Relaxed point defects in LaPt2Si2 (P4/nmm)

Each is one defect in a periodic cell, named by the atoms that it adds and removes. Nearby atoms may have rearranged, and its site needn't be the most stable one. Unless it was free, the lattice is the bulk crystal's, which may come from another functional.

One La vacancy (La9Pt20Si20), relaxed in r2SCAN:
49
Lattice="-4.3105 -8.6209 0 -8.6209 4.3105 0 8.6209 4.3105 -9.8486" pbc="T T T"
Pt 1.084 -0.921 -9.827
Pt 3.4 1.072 -9.825
Pt 0.899 3.238 -9.813
Pt 5.374 3.257 -9.831
Pt 3.248 5.227 -9.809
Pt -1.079 5.571 -9.809
Pt 1.302 7.471 -9.841
Si -3.352 0.98 -8.695
Si 0.994 -3.153 -8.551
Si 5.45 1.009 -8.573
Si 1.159 1.143 -8.573
Si 1.083 5.369 -8.554
La -5.392 -1.068 -7.3
La -1.085 -1.062 -7.275
La 3.259 -1.073 -7.299
La -1.087 3.22 -7.295
La 3.227 3.218 -7.28
Pt -3.243 1.068 -6.22
Pt -3.228 -3.203 -6.059
Pt 1.094 -3.225 -6.072
Pt 1.058 1.072 -6.068
Pt -3.209 5.376 -6.065
Si -5.37 -3.231 -4.891
Si -1.066 -3.219 -4.887
Si -7.547 -1.079 -4.89
Si 1.088 -1.075 -4.889
Si -3.235 -0.984 -4.854
Si -5.304 1.072 -4.87
Si -1.175 1.087 -4.868
Si 3.237 1.074 -4.905
Si -3.217 3.129 -4.869
Si 1.072 3.247 -4.899
Pt -1.084 -5.39 -3.726
Pt -5.383 -1.064 -3.702
Pt -1.084 -1.052 -3.695
Pt -5.36 3.223 -3.722
Pt -1.076 3.227 -3.718
La -7.528 -3.247 -2.518
La -3.221 -3.198 -2.505
La -7.526 1.084 -2.503
La 1.068 1.063 -2.516
Si -5.382 -5.367 -1.257
Si -9.745 -1.001 -1.261
Si -5.273 3.115 -1.266
Si -5.477 -1.141 -1.219
Si -0.996 -0.982 -1.202
Pt -5.66 -7.486 -0.062
Pt -3.214 -5.545 -0.018
Pt -9.688 -3.263 0
